Relaxed point defects in CsScCdSe3 (Cmcm)

Each is one defect in a periodic cell, named by the atoms that it adds and removes. Nearby atoms may have rearranged, and its site needn't be the most stable one. Unless it was free, the lattice is the bulk crystal's, which may come from another functional.

As in place of one Se atom (AsCd8Cs8Sc8Se23, charge +1), relaxed in r2SCAN:
48
Lattice="6.1804 -8.0769 0 4.1203 0 -10.8303 10.3007 8.0769 0" pbc="T T T"
Sc 12.771 -0.077 -10.814
Sc 7.833 -0.03 -10.805
Sc 20.508 0.022 -10.827
As 10.297 -1.277 -10.673
Se 6.056 -1.888 -10.377
Se 14.562 -1.948 -10.414
Se 12.372 6.23 -10.442
Cd 10.308 -0.696 -8.171
Se 10.257 -7.095 -8.112
Cd 6.117 -0.672 -8.066
Cd 14.489 -0.745 -8.1
Cd 18.535 -0.71 -8.114
Se 12.454 0.919 -8.112
Se 8.183 0.956 -8.089
Se 16.497 0.951 -8.136
Cs 14.404 3.934 -8.058
Cs 8.185 -4.11 -8.024
Cs 12.362 -4.138 -7.98
Cs 10.337 3.893 -8.032
Se 10.31 -1.808 -5.855
Se 6.154 -1.799 -5.761
Se 14.444 -1.845 -5.782
Se 12.342 6.253 -5.795
Sc 4.062 0.021 -5.409
Sc 8.265 0.026 -5.444
Sc 12.395 0.012 -5.449
Sc 16.476 0.014 -5.414
Se 10.334 1.849 -5.054
Se 8.211 -6.202 -5.038
Se 14.438 1.845 -5.026
Se 6.17 1.853 -4.963
Cs 10.31 -3.937 -2.853
Cs 6.148 -3.877 -2.784
Cd 6.178 0.538 -2.77
Cd 10.367 0.713 -2.75
Cs 8.286 4.135 -2.796
Cd 8.166 -7.293 -2.719
Se 8.341 -0.958 -2.746
Se 12.394 -0.959 -2.709
Se 3.987 -0.919 -2.72
Cd 14.423 0.716 -2.715
Cs 12.369 4.141 -2.746
Se 10.29 7.146 -2.689
Se 8.136 -6.158 -0.382
Se 10.385 1.866 -0.417
Se 14.409 1.863 -0.386
Se 6.185 1.192 -0.223
Sc 12.451 -0.002 -0.005

As in place of one Se atom (AsCd8Cs8Sc8Se23, atomic moments summing to 0.6 μB), relaxed in r2SCAN:
48
Lattice="6.1804 -8.0769 0 4.1203 0 -10.8303 10.3007 8.0769 0" pbc="T T T"
Sc 16.495 -0.014 -10.82
Sc 10.303 -8.037 -10.736
Se 12.371 6.228 -10.458
Se 10.322 -1.857 -10.417
Se 6.177 -1.849 -10.434
Se 14.437 -1.844 -10.442
As 10.306 -7.049 -8.122
Cs 8.224 -4.083 -8.121
Cs 12.386 -4.09 -8.131
Cd 6.093 -0.711 -8.112
Cd 10.289 -0.68 -8.119
Cd 14.446 -0.686 -8.131
Cd 18.642 -0.722 -8.136
Se 8.193 0.929 -8.098
Se 12.37 0.942 -8.123
Se 16.547 0.918 -8.148
Cs 10.299 3.938 -8.132
Cs 14.44 3.917 -8.123
Se 14.417 -1.864 -5.834
Se 6.19 -1.846 -5.788
Se 10.303 -1.846 -5.812
Se 12.382 6.214 -5.823
Sc 4.126 0.034 -5.504
Sc 16.492 -0.059 -5.384
Sc 8.241 -0.013 -5.429
Sc 12.373 -0.022 -5.405
Se 8.234 -6.262 -5.029
Se 6.2 1.829 -5.016
Se 10.315 1.821 -5.027
Se 14.438 1.804 -5.034
Se 10.313 7.083 -2.781
Cs 6.19 -3.97 -2.691
Cs 10.307 -3.967 -2.72
Se 8.24 -0.963 -2.698
Se 12.371 -0.966 -2.724
Cd 2.062 0.657 -2.711
Cd 6.165 0.672 -2.711
Cd 10.307 0.679 -2.711
Cd 14.451 0.663 -2.708
Cs 8.25 4.108 -2.699
Cs 12.372 4.106 -2.718
Se 4.12 -0.986 -2.647
Se 8.253 -6.264 -0.392
Se 6.173 1.809 -0.383
Se 10.297 1.817 -0.393
Se 14.409 1.829 -0.405
Sc 4.119 -0.054 -0.038
Sc 8.24 -0.018 -0.016

As in place of one Se atom (AsCd8Cs8Sc8Se23, charge +3), loosely relaxed in r2SCAN:
48
Lattice="6.1804 -8.0769 0 4.1203 0 -10.8303 10.3007 8.0769 0" pbc="T T T"
Sc 12.344 0.038 -10.769
Sc 8.352 -0.085 -10.643
Se 6.245 -1.989 -10.375
Se 14.378 -1.85 -10.387
Se 12.302 6.047 -10.439
Se 10.323 -1.836 -10.312
As 10.329 -6.463 -9.61
Cd 5.897 -0.627 -8.187
Se 16.671 0.926 -8.194
Cd 12.574 7.352 -8.239
Cd 14.467 -0.615 -8.109
Se 8.056 0.939 -8.091
Se 12.358 0.98 -8.082
Cs 14.448 3.841 -8.093
Cd 10.24 -0.608 -8.018
Cs 10.247 3.937 -8.05
Cs 12.382 -3.963 -7.87
Cs 8.199 -3.991 -7.844
Se 6.055 -1.724 -5.857
Se 12.493 6.326 -5.906
Se 14.453 -1.749 -5.799
Se 10.274 -1.746 -5.709
Sc 16.547 0.04 -5.567
Sc 12.362 0.068 -5.441
Sc 8.194 0.052 -5.329
Sc 4.116 -0.068 -4.994
Se 6.066 1.832 -4.973
Se 14.516 1.848 -4.997
Se 10.272 1.862 -5.016
Se 8.294 -6.258 -4.934
Se 10.374 6.888 -2.901
Cs 6.208 -3.867 -2.803
Cd 14.574 0.536 -2.791
Cs 12.452 4.006 -2.829
Cs 8.186 4.058 -2.765
Cs 10.31 -3.864 -2.681
Se 8.194 -0.893 -2.664
Cd 10.285 0.718 -2.706
Se 12.393 -0.888 -2.639
Cd 1.943 0.64 -2.639
Cd 6.158 0.766 -2.609
Se 4.084 -0.942 -2.514
Se 10.347 1.803 -0.353
Se 14.682 1.758 -0.369
Se 8.109 -6.218 -0.287
Se 6.095 1.833 -0.28
Sc 10.293 7.391 -0.325
Sc 12.217 -0.135 -0.009

As in place of one Se atom (AsCd8Cs8Sc8Se23, charge +2, atomic moments summing to 0.6 μB), relaxed in r2SCAN:
48
Lattice="6.1804 -8.0769 0 4.1203 0 -10.8303 10.3007 8.0769 0" pbc="T T T"
Sc 12.374 0.007 -10.794
Sc 8.329 -0.122 -10.636
Se 6.193 -1.929 -10.368
Se 14.424 -1.827 -10.424
Se 12.287 6.065 -10.431
Se 10.334 -1.865 -10.341
As 10.454 -6.57 -9.277
Cd 18.812 -0.629 -8.259
Se 16.692 0.975 -8.178
Cd 10.299 -0.636 -8.051
Cd 14.532 -0.607 -8.148
Cd 5.832 -0.509 -8.149
Se 8.138 0.904 -8.079
Se 12.397 0.962 -8.119
Cs 10.291 3.933 -8.071
Cs 14.457 3.877 -8.14
Cs 8.196 -3.961 -7.96
Cs 12.448 -3.964 -7.9
Se 6.08 -1.745 -5.868
Se 12.493 6.349 -5.935
Se 14.489 -1.751 -5.832
Se 10.297 -1.783 -5.746
Sc 16.547 0.061 -5.555
Sc 8.21 0.014 -5.375
Sc 12.377 0.044 -5.45
Se 14.488 1.862 -5.072
Sc 4.128 -0.079 -5.019
Se 6.094 1.814 -4.978
Se 10.285 1.839 -5.034
Se 8.305 -6.247 -4.893
Se 10.316 6.966 -2.89
Cs 6.173 -3.911 -2.752
Cd 14.484 0.632 -2.823
Cs 12.4 4.043 -2.77
Cs 8.208 4.054 -2.757
Cs 10.311 -3.896 -2.683
Se 8.201 -0.937 -2.686
Se 12.378 -0.945 -2.727
Cd 10.289 0.678 -2.73
Cd 1.943 0.638 -2.591
Cd 6.175 0.735 -2.621
Se 4.076 -0.947 -2.527
Se 14.482 1.699 -0.454
Se 10.319 1.802 -0.398
Se 6.088 1.81 -0.298
Sc 10.202 7.545 -0.304
Se 8.062 -6.275 -0.166
Sc 12.317 -0.059 -0.09

As in place of one Se atom (AsCd16Cs16Sc16Se47, charge -1), relaxed in r2SCAN:
96
Lattice="8.2406 0 -10.8303 -8.2406 0 -10.8303 0 16.1539 0" pbc="T T T"
As 0.001 6.16 -21.331
Se 0.001 0.942 -18.956
Cd 0.001 7.267 -19.035
Cs 0.001 11.99 -18.967
Se -2.028 9.018 -18.92
Se 2.031 9.017 -18.921
Se 0.002 6.251 -16.638
Se -2.057 14.319 -16.637
Se 2.062 14.319 -16.637
Sc -2.046 8.078 -16.279
Sc 2.048 8.078 -16.28
Sc 0.001 16.149 -16.247
Se -2.062 1.822 -15.854
Se 2.061 1.822 -15.854
Se -4.125 9.907 -15.841
Se 0 9.92 -15.836
Se 4.125 9.906 -15.842
Cd -2.061 0.68 -13.54
Cd 2.062 0.68 -13.541
Cs -4.13 4.138 -13.527
Cs 0.001 4.137 -13.549
Cs 4.132 4.137 -13.527
Se -2.066 7.111 -13.544
Se 2.068 7.111 -13.544
Cd 0.001 8.741 -13.533
Cd -4.132 8.753 -13.523
Cd 4.135 8.754 -13.523
Cs -6.177 12.169 -13.514
Cs -2.065 12.178 -13.526
Cs 2.066 12.178 -13.525
Cs 6.181 12.169 -13.513
Se -4.118 15.188 -13.54
Se 0.001 15.194 -13.538
Se 4.119 15.188 -13.54
Se -6.177 1.813 -11.228
Se -2.06 1.823 -11.226
Se 2.063 1.822 -11.226
Se 6.18 1.813 -11.228
Se -4.114 9.904 -11.222
Se 0.002 9.901 -11.225
Se 4.119 9.904 -11.222
Sc -6.289 7.97 -10.804
Sc 6.292 7.971 -10.802
Sc -2.089 8.072 -10.842
Sc 2.091 8.072 -10.842
Sc -4.12 16.149 -10.832
Sc 4.12 16.148 -10.832
Sc 0.001 16.151 -10.832
Se -4.099 6.216 -10.43
Se 0 6.235 -10.443
Se 4.1 6.217 -10.429
Se -6.18 14.317 -10.44
Se -2.059 14.322 -10.44
Se 2.057 14.322 -10.44
Se 6.18 14.317 -10.44
Cs -6.176 3.961 -8.175
Cs 6.178 3.965 -8.173
Se -4.12 0.944 -8.125
Se 0.001 0.946 -8.124
Se 4.122 0.944 -8.125
Cs -2.069 3.963 -8.125
Cs 2.071 3.963 -8.124
Cd -4.14 7.398 -8.138
Cd 0.001 7.382 -8.134
Cd 4.143 7.399 -8.137
Se -2.061 9.021 -8.116
Se 2.064 9.021 -8.115
Cs -4.13 11.986 -8.136
Cs 0.002 12.005 -8.115
Cs 4.131 11.986 -8.134
Cd -6.178 15.451 -8.123
Cd -2.06 15.454 -8.122
Cd 2.062 15.453 -8.122
Cd 6.181 15.451 -8.123
Se -4.123 6.232 -5.826
Se 0.002 6.226 -5.822
Se 4.128 6.232 -5.825
Se -2.059 14.321 -5.806
Se 2.062 14.32 -5.805
Sc -2.066 8.06 -5.407
Sc 2.069 8.061 -5.407
Sc -4.121 16.149 -5.417
Sc 0.001 16.15 -5.417
Sc 4.122 16.148 -5.417
Se -2.062 1.821 -5.022
Se 2.061 1.821 -5.022
Se 0 9.898 -5.009
Cd -2.06 0.674 -2.712
Cd 2.062 0.674 -2.711
Cs 0.002 4.134 -2.681
Se -2.059 7.099 -2.744
Se 2.062 7.099 -2.745
Cd 0.002 8.736 -2.696
Se 0.001 15.188 -2.71
Se 0.003 9.914 -0.4
Sc 0.001 16.147 -0.002
